Relaxed structures from a DFT study of interstitial O at the 30° Shockley partial in Ge (Fd-3m)

They can include metastable forms and reference structures, such as a clean host or a free molecule. Learned potentials proposed many of the starting structures, and made any amorphous part.

The defect in the dipole's cell (Ge576O), relaxed in r2SCAN:
577
Lattice="21.4749 -19.7064 0.976 20.3655 19.7064 -0.8394 0 0 16.0607" pbc="T T T"
Ge 12.514 9.424 -0.339
Ge 28.772 10.25 -0.281
Ge 17.226 6.145 -0.162
Ge 26.495 6.959 -0.191
Ge 26.473 9.409 -0.199
Ge 14.855 10.233 -0.212
Ge 14.88 12.703 -0.185
Ge 21.942 2.86 -0.054
Ge 17.28 3.687 -0.095
Ge 24.245 3.684 -0.082
Ge 24.19 6.138 -0.137
Ge 19.548 6.959 -0.134
Ge 19.528 9.417 -0.148
Ge 21.848 10.233 -0.144
Ge 21.856 12.692 -0.112
Ge 17.223 13.517 -0.122
Ge 24.171 13.513 -0.141
Ge 24.211 15.97 -0.072
Ge 17.307 15.979 -0.03
Ge 19.641 16.81 -0.012
Ge 19.743 -0.416 0.085
Ge 15.199 0.406 0.071
Ge 22.041 0.405 0.062
Ge 12.935 -0.429 0.151
Ge 12.967 -2.9 0.284
Ge 26.839 -2.862 0.282
Ge 29.319 -6.949 0.421
Ge 10.746 -6.303 0.459
Ge 31.656 -6.094 0.527
Ge 10.741 -3.896 0.457
Ge 31.656 -3.6 0.453
Ge 8.411 -7.025 0.584
Ge 6.146 -2.896 0.704
Ge 34.032 -2.82 0.888
Ge 6.208 -0.41 0.88
Ge 3.952 0.428 0.979
Ge 41.314 -0.424 1.12
Ge 39.035 0.422 1.185
Ge 4.236 2.887 1.204
Ge 34.274 -0.369 1.344
Ge 6.605 3.688 1.282
Ge 6.649 6.155 1.368
Ge 34.565 3.787 1.509
Ge 34.583 6.221 1.547
Ge 8.998 6.941 1.579
Ge 11.346 10.27 1.64
Ge 32.262 3.004 1.719
Ge 13.713 6.138 1.746
Ge 29.96 7.005 1.669
Ge 29.944 9.445 1.694
Ge 9.603 -0.653 1.793
Ge 11.436 2.811 1.752
Ge 13.756 3.672 1.831
Ge 27.669 6.151 1.804
Ge 16.042 6.959 1.829
Ge 16.03 9.423 1.81
Ge 25.316 10.225 1.819
Ge 25.317 12.675 1.845
Ge 18.458 2.863 1.937
Ge 25.419 2.866 1.925
Ge 20.77 3.681 1.941
Ge 27.715 3.696 1.856
Ge 20.714 6.137 1.882
Ge 23.028 6.954 1.871
Ge 23.005 9.408 1.858
Ge 18.36 10.237 1.857
Ge 18.376 12.699 1.89
Ge 20.704 13.517 1.905
Ge 30.095 -0.391 2.017
Ge 25.551 0.411 2.015
Ge 20.764 15.975 1.986
Ge 23.085 16.806 1.962
Ge 16.284 -0.419 2.132
Ge 23.249 -0.416 2.058
Ge 11.751 0.384 2.132
Ge 18.583 0.409 2.09
Ge 18.776 -16.81 2.198
Ge 21.096 -15.982 2.176
Ge 21.141 -13.524 2.249
Ge 21.05 -3.69 2.211
Ge 16.412 -2.875 2.222
Ge 23.358 -2.871 2.218
Ge 16.527 -12.681 2.309
Ge 23.467 -12.707 2.264
Ge 16.523 -10.233 2.334
Ge 23.479 -10.245 2.295
Ge 18.834 -9.417 2.293
Ge 25.808 -9.432 2.342
Ge 18.807 -6.964 2.279
Ge 25.792 -6.968 2.32
Ge 14.169 -6.165 2.346
Ge 21.119 -6.146 2.267
Ge 14.122 -3.711 2.29
Ge 28.076 -3.679 2.311
Ge 28.121 -6.145 2.401
Ge 9.585 -3.01 2.432
Ge 30.401 -2.819 2.39
Ge 32.246 0.647 2.358
Ge 30.492 -10.279 2.509
Ge 11.894 -9.461 2.457
Ge 11.879 -7.022 2.48
Ge 32.84 -6.95 2.571
Ge 7.258 -6.22 2.612
Ge 7.283 -3.781 2.654
Ge 35.189 -6.16 2.784
Ge 7.584 0.375 2.802
Ge 35.232 -3.691 2.878
Ge 37.609 -2.892 2.948
Ge 2.841 -0.427 2.982
Ge 0.56 0.418 3.046
Ge 37.899 -0.434 3.176
Ge 35.641 0.402 3.279
Ge 7.805 2.823 3.271
Ge 35.702 2.889 3.454
Ge 10.178 6.081 3.623
Ge 33.427 7.018 3.572
Ge 10.175 3.585 3.685
Ge 31.101 3.886 3.694
Ge 31.092 6.292 3.693
Ge 12.513 6.939 3.725
Ge 12.515 9.424 3.678
Ge 28.79 10.232 3.734
Ge 26.507 6.965 3.821
Ge 26.479 9.416 3.815
Ge 14.852 10.244 3.803
Ge 14.872 12.718 3.833
Ge 14.95 2.855 3.883
Ge 28.871 2.89 3.865
Ge 17.273 3.679 3.923
Ge 24.253 3.684 3.929
Ge 17.22 6.138 3.854
Ge 24.2 6.139 3.876
Ge 19.543 6.955 3.881
Ge 19.528 9.414 3.865
Ge 21.849 10.232 3.869
Ge 21.864 12.691 3.898
Ge 17.214 13.521 3.9
Ge 24.183 13.512 3.87
Ge 24.241 15.971 3.933
Ge 28.906 0.419 3.997
Ge 21.949 2.864 3.958
Ge 17.265 15.983 3.985
Ge 19.608 16.809 4.003
Ge 19.79 -0.412 4.086
Ge 26.639 -0.413 4.076
Ge 15.073 0.402 4.121
Ge 22.088 0.41 4.062
Ge 22.227 -16.815 4.175
Ge 17.639 -15.977 4.229
Ge 24.565 -15.986 4.197
Ge 17.579 -3.695 4.23
Ge 24.551 -3.696 4.24
Ge 19.875 -2.868 4.2
Ge 12.767 -0.455 4.231
Ge 17.672 -13.52 4.295
Ge 24.622 -13.525 4.275
Ge 19.987 -12.7 4.266
Ge 26.961 -12.714 4.341
Ge 19.991 -10.242 4.296
Ge 22.311 -9.426 4.299
Ge 15.34 -6.97 4.342
Ge 22.286 -6.968 4.283
Ge 24.608 -6.154 4.31
Ge 17.644 -6.148 4.287
Ge 12.969 -2.902 4.308
Ge 26.868 -2.862 4.278
Ge 13.065 -10.259 4.435
Ge 26.985 -10.244 4.364
Ge 15.364 -9.419 4.351
Ge 29.331 -6.947 4.435
Ge 29.324 -9.431 4.486
Ge 10.698 -6.173 4.484
Ge 31.67 -6.093 4.537
Ge 10.682 -3.71 4.491
Ge 31.682 -3.599 4.471
Ge 8.408 -7.026 4.601
Ge 6.196 -2.927 4.707
Ge 6.409 -0.459 4.824
Ge 34.074 -2.855 4.891
Ge 4.11 0.408 4.941
Ge 32.313 0.637 4.926
Ge 41.233 -0.424 5.174
Ge 38.946 0.416 5.249
Ge 4.262 2.878 5.206
Ge 34.451 -0.422 5.261
Ge 6.621 3.679 5.276
Ge 6.66 6.15 5.372
Ge 34.587 3.777 5.482
Ge 32.292 2.988 5.602
Ge 34.591 6.215 5.551
Ge 9.004 6.94 5.588
Ge 29.954 7.012 5.743
Ge 29.942 9.45 5.74
Ge 11.346 10.272 5.655
Ge 11.405 2.793 5.783
Ge 13.703 6.124 5.765
Ge 27.66 6.156 5.827
Ge 16.035 6.95 5.843
Ge 16.03 9.416 5.819
Ge 25.315 10.221 5.835
Ge 30.264 -0.364 5.928
Ge 18.464 2.864 5.95
Ge 25.411 2.869 5.947
Ge 13.739 3.653 5.851
Ge 27.704 3.704 5.868
Ge 20.717 6.138 5.895
Ge 23.03 6.953 5.883
Ge 23.004 9.407 5.873
Ge 18.361 10.231 5.868
Ge 18.385 12.692 5.897
Ge 25.31 12.671 5.867
Ge 20.712 13.515 5.913
Ge 20.774 3.682 5.954
Ge 20.783 15.974 5.975
Ge 23.103 16.808 5.957
Ge 16.323 -0.42 6.098
Ge 23.218 -0.417 6.104
Ge 18.613 0.41 6.072
Ge 25.509 0.414 6.078
Ge 18.756 -16.816 6.22
Ge 21.082 -15.983 6.196
Ge 21.041 -3.693 6.215
Ge 16.418 -2.875 6.231
Ge 23.343 -2.873 6.211
Ge 21.134 -13.524 6.267
Ge 16.53 -12.682 6.316
Ge 23.46 -12.702 6.282
Ge 16.523 -10.233 6.347
Ge 23.478 -10.241 6.311
Ge 18.833 -9.418 6.308
Ge 18.803 -6.965 6.297
Ge 25.799 -6.961 6.333
Ge 21.113 -6.148 6.282
Ge 14.129 -3.713 6.313
Ge 28.093 -3.662 6.322
Ge 11.575 0.357 6.256
Ge 11.893 -9.459 6.445
Ge 25.809 -9.426 6.359
Ge 11.883 -7.024 6.443
Ge 14.175 -6.166 6.354
Ge 28.132 -6.133 6.41
Ge 30.434 -2.8 6.397
Ge 30.494 -10.28 6.523
Ge 32.836 -6.948 6.59
Ge 7.25 -6.227 6.634
Ge 9.551 -3 6.584
Ge 7.258 -3.789 6.705
Ge 35.181 -6.155 6.813
Ge 35.214 -3.684 6.93
Ge 2.91 -0.424 6.932
Ge 7.396 0.413 6.928
Ge 37.585 -2.883 6.98
Ge 0.626 0.419 7.005
Ge 37.746 -0.413 7.244
Ge 9.532 -0.648 7.259
Ge 7.768 2.846 7.305
Ge 35.442 0.448 7.365
Ge 35.656 2.917 7.477
Ge 10.169 6.086 7.642
Ge 33.429 7.017 7.579
Ge 10.156 3.592 7.707
Ge 31.16 3.689 7.699
Ge 31.141 6.154 7.701
Ge 12.508 6.938 7.741
Ge 12.517 9.422 7.69
Ge 26.496 6.959 7.842
Ge 26.473 9.409 7.833
Ge 14.858 10.233 7.814
Ge 28.773 10.249 7.753
Ge 14.887 12.703 7.838
Ge 14.966 2.855 7.895
Ge 28.866 2.892 7.872
Ge 17.28 3.688 7.936
Ge 24.246 3.685 7.949
Ge 17.226 6.146 7.867
Ge 24.189 6.139 7.894
Ge 19.548 6.959 7.896
Ge 19.528 9.418 7.882
Ge 21.848 10.234 7.885
Ge 21.856 12.692 7.916
Ge 17.229 13.517 7.905
Ge 24.171 13.512 7.888
Ge 29.068 0.447 7.953
Ge 21.942 2.861 7.976
Ge 17.33 15.979 7.961
Ge 24.21 15.97 7.955
Ge 19.657 16.81 7.996
Ge 19.743 -0.416 8.115
Ge 26.755 -0.408 8.054
Ge 15.199 0.406 8.102
Ge 22.042 0.405 8.091
Ge 22.242 -16.815 8.178
Ge 17.615 -15.981 8.247
Ge 24.579 -15.989 8.198
Ge 17.578 -3.693 8.248
Ge 24.514 -3.695 8.23
Ge 19.878 -2.871 8.217
Ge 26.816 -2.865 8.249
Ge 12.935 -0.428 8.183
Ge 17.659 -13.523 8.312
Ge 24.628 -13.528 8.281
Ge 19.978 -12.704 8.283
Ge 26.968 -12.723 8.349
Ge 19.988 -10.246 8.311
Ge 22.307 -9.428 8.314
Ge 22.285 -6.97 8.295
Ge 24.604 -6.154 8.319
Ge 17.634 -6.148 8.304
Ge 12.967 -2.9 8.317
Ge 26.985 -10.252 8.377
Ge 13.047 -10.243 8.447
Ge 15.358 -9.427 8.366
Ge 15.329 -6.977 8.359
Ge 29.322 -9.434 8.5
Ge 29.321 -6.95 8.45
Ge 10.746 -6.302 8.492
Ge 10.74 -3.895 8.491
Ge 31.653 -3.595 8.506
Ge 8.411 -7.026 8.617
Ge 31.658 -6.09 8.554
Ge 6.146 -2.896 8.733
Ge 6.208 -0.41 8.909
Ge 34.042 -2.83 8.952
Ge 3.952 0.428 9.007
Ge 41.311 -0.423 9.136
Ge 39.03 0.423 9.197
Ge 4.236 2.887 9.233
Ge 6.606 3.688 9.312
Ge 34.279 -0.382 9.398
Ge 6.65 6.155 9.398
Ge 34.553 3.778 9.52
Ge 34.577 6.214 9.567
Ge 8.999 6.943 9.609
Ge 29.962 7.001 9.708
Ge 29.945 9.442 9.728
Ge 11.353 10.272 9.668
Ge 9.603 -0.653 9.825
Ge 11.436 2.812 9.783
Ge 32.258 2.968 9.758
Ge 13.714 6.138 9.776
Ge 27.668 6.151 9.837
Ge 16.032 9.423 9.839
Ge 13.756 3.672 9.862
Ge 27.713 3.697 9.893
Ge 20.714 6.137 9.914
Ge 16.043 6.959 9.859
Ge 23.027 6.954 9.903
Ge 23.004 9.409 9.89
Ge 18.361 10.238 9.887
Ge 25.315 10.226 9.85
Ge 18.38 12.701 9.919
Ge 25.315 12.676 9.876
Ge 20.706 13.519 9.934
Ge 25.549 0.41 10.048
Ge 18.459 2.863 9.968
Ge 25.419 2.865 9.957
Ge 20.771 3.681 9.972
Ge 20.762 15.978 10.01
Ge 23.083 16.807 9.989
Ge 23.249 -0.418 10.088
Ge 30.076 -0.401 10.051
Ge 18.585 0.408 10.12
Ge 18.775 -16.811 10.22
Ge 21.095 -15.984 10.2
Ge 21.053 -3.691 10.235
Ge 23.361 -2.873 10.234
Ge 16.285 -0.419 10.163
Ge 11.751 0.385 10.163
Ge 21.138 -13.527 10.277
Ge 16.522 -12.687 10.336
Ge 23.463 -12.712 10.293
Ge 23.471 -10.253 10.324
Ge 18.832 -9.42 10.322
Ge 18.806 -6.966 10.308
Ge 25.774 -6.984 10.347
Ge 21.118 -6.147 10.295
Ge 14.125 -3.711 10.322
Ge 27.952 -3.707 10.285
Ge 16.416 -2.875 10.254
Ge 30.223 -2.851 10.333
Ge 16.521 -10.237 10.362
Ge 25.798 -9.444 10.37
Ge 14.17 -6.165 10.377
Ge 28.095 -6.165 10.421
Ge 32.248 0.603 10.407
Ge 30.494 -10.275 10.538
Ge 11.895 -9.461 10.488
Ge 11.88 -7.022 10.511
Ge 9.583 -3.01 10.465
Ge 32.852 -6.947 10.591
Ge 7.256 -6.219 10.643
Ge 7.279 -3.78 10.687
Ge 35.212 -6.17 10.819
Ge 7.582 0.375 10.833
Ge 35.353 -3.708 10.87
Ge 37.691 -2.89 10.952
Ge 2.838 -0.426 11.009
Ge 0.556 0.417 11.069
Ge 37.921 -0.425 11.198
Ge 35.686 0.47 11.278
Ge 7.803 2.824 11.301
Ge 35.723 2.936 11.463
Ge 33.429 7.011 11.6
Ge 10.174 3.585 11.716
Ge 31.112 3.863 11.734
Ge 10.177 6.082 11.653
Ge 31.098 6.274 11.727
Ge 12.517 9.425 11.708
Ge 12.512 6.94 11.755
Ge 26.479 9.416 11.847
Ge 14.856 10.239 11.836
Ge 28.789 10.234 11.765
Ge 14.95 2.855 11.914
Ge 28.874 2.886 11.899
Ge 17.22 6.139 11.884
Ge 24.201 6.138 11.907
Ge 19.542 6.956 11.912
Ge 26.507 6.965 11.853
Ge 19.527 9.416 11.896
Ge 21.847 10.235 11.9
Ge 14.883 12.71 11.869
Ge 21.862 12.694 11.93
Ge 17.222 13.523 11.933
Ge 24.181 13.514 11.901
Ge 28.908 0.417 12.038
Ge 21.951 2.862 11.989
Ge 17.273 3.679 11.954
Ge 24.254 3.682 11.962
Ge 17.288 15.986 12.02
Ge 24.231 15.973 11.966
Ge 19.622 16.812 12.038
Ge 19.792 -0.414 12.117
Ge 26.639 -0.416 12.108
Ge 22.09 0.407 12.093
Ge 22.223 -16.817 12.202
Ge 24.562 -15.99 12.226
Ge 19.887 -2.869 12.232
Ge 15.074 0.402 12.151
Ge 17.659 -15.958 12.252
Ge 17.68 -13.507 12.324
Ge 24.617 -13.53 12.304
Ge 19.993 -12.694 12.295
Ge 19.992 -10.238 12.326
Ge 22.31 -9.425 12.329
Ge 22.283 -6.969 12.313
Ge 24.602 -6.156 12.34
Ge 17.646 -6.149 12.317
Ge 17.587 -3.695 12.261
Ge 24.531 -3.698 12.27
Ge 12.969 -2.902 12.339
Ge 26.838 -2.869 12.301
Ge 12.767 -0.455 12.262
Ge 26.955 -12.722 12.37
Ge 26.973 -10.256 12.393
Ge 15.364 -9.422 12.38
Ge 15.342 -6.972 12.372
Ge 31.284 -3.685 12.421
O 32.739 -2.648 12.388
Ge 13.066 -10.265 12.464
Ge 29.308 -9.447 12.514
Ge 29.304 -6.969 12.461
Ge 10.699 -6.173 12.515
Ge 10.682 -3.711 12.522
Ge 8.407 -7.024 12.632
Ge 31.645 -6.137 12.552
Ge 6.189 -2.925 12.739
Ge 34.449 -2.703 12.913
Ge 6.405 -0.458 12.855
Ge 4.104 0.408 12.972
Ge 32.356 0.566 12.967
Ge 41.24 -0.421 13.205
Ge 4.258 2.877 13.237
Ge 34.595 -0.294 13.315
Ge 38.957 0.422 13.279
Ge 6.619 3.679 13.307
Ge 6.658 6.149 13.402
Ge 34.594 3.772 13.511
Ge 32.309 2.939 13.63
Ge 34.592 6.209 13.581
Ge 9.003 6.94 13.618
Ge 11.345 10.274 13.683
Ge 11.405 2.793 13.813
Ge 13.702 6.125 13.796
Ge 29.956 7.01 13.769
Ge 29.944 9.448 13.768
Ge 13.738 3.653 13.882
Ge 27.707 3.7 13.901
Ge 20.717 6.138 13.925
Ge 27.662 6.154 13.858
Ge 16.035 6.95 13.875
Ge 23.029 6.954 13.913
Ge 16.03 9.415 13.854
Ge 23.003 9.408 13.903
Ge 18.361 10.232 13.901
Ge 25.314 10.222 13.865
Ge 18.384 12.694 13.933
Ge 25.309 12.672 13.897
Ge 20.711 13.516 13.947
Ge 30.275 -0.395 13.955
Ge 18.464 2.864 13.98
Ge 25.414 2.865 13.98
Ge 20.774 3.682 13.984
Ge 20.773 15.976 14.022
Ge 23.096 16.809 13.996
Ge 16.324 -0.421 14.128
Ge 23.22 -0.419 14.137
Ge 18.613 0.409 14.102
Ge 25.511 0.409 14.112
Ge 18.759 -16.808 14.25
Ge 21.084 -15.982 14.227
Ge 21.135 -13.523 14.297
Ge 16.532 -12.682 14.347
Ge 23.46 -12.704 14.312
Ge 23.475 -10.244 14.341
Ge 18.835 -9.417 14.34
Ge 18.805 -6.964 14.329
Ge 21.116 -6.148 14.315
Ge 14.132 -3.714 14.342
Ge 21.05 -3.692 14.255
Ge 16.422 -2.876 14.261
Ge 23.356 -2.873 14.26
Ge 11.574 0.358 14.286
Ge 16.524 -10.233 14.378
Ge 25.804 -9.433 14.39
Ge 25.789 -6.968 14.364
Ge 14.176 -6.168 14.384
Ge 28.118 -6.144 14.443
Ge 28.013 -3.676 14.376
Ge 11.895 -9.464 14.474
Ge 11.884 -7.028 14.473
Ge 30.323 -2.827 14.462
Ge 30.491 -10.279 14.552
Ge 32.829 -6.945 14.62
Ge 9.549 -3 14.613
Ge 7.248 -6.225 14.664
Ge 7.256 -3.788 14.735
Ge 35.183 -6.165 14.843
Ge 35.269 -3.699 14.994
Ge 37.619 -2.882 15.028
Ge 2.908 -0.423 14.967
Ge 0.624 0.419 15.042
Ge 7.394 0.413 14.958
Ge 9.531 -0.647 15.288
Ge 37.776 -0.408 15.286
Ge 7.767 2.846 15.335
Ge 35.505 0.517 15.432
Ge 35.682 2.966 15.525
Ge 33.433 7.012 15.611
Ge 10.155 3.592 15.737
Ge 31.168 3.687 15.711
Ge 10.168 6.086 15.672
Ge 31.143 6.153 15.725
Ge 12.506 6.94 15.771
Ge 14.965 2.854 15.925
Ge 28.876 2.885 15.901
Ge 29.08 0.436 15.975
Ge 26.764 -0.411 16.089
Ge 22.24 -16.814 16.212
Ge 24.578 -15.989 16.23
Ge 17.638 -15.959 16.283
Ge 17.671 -13.507 16.344
Ge 24.627 -13.527 16.313
Ge 19.987 -12.694 16.314
Ge 19.994 -10.238 16.343
Ge 22.313 -9.423 16.346
Ge 22.291 -6.965 16.329
Ge 17.635 -6.148 16.335
Ge 17.578 -3.693 16.279
Ge 24.53 -3.69 16.295
Ge 19.879 -2.871 16.251
Ge 26.967 -12.723 16.38
Ge 26.985 -10.251 16.408
Ge 15.359 -9.428 16.397
Ge 15.33 -6.977 16.39
Ge 24.611 -6.149 16.357
Ge 13.049 -10.247 16.479
Ge 29.322 -9.434 16.53
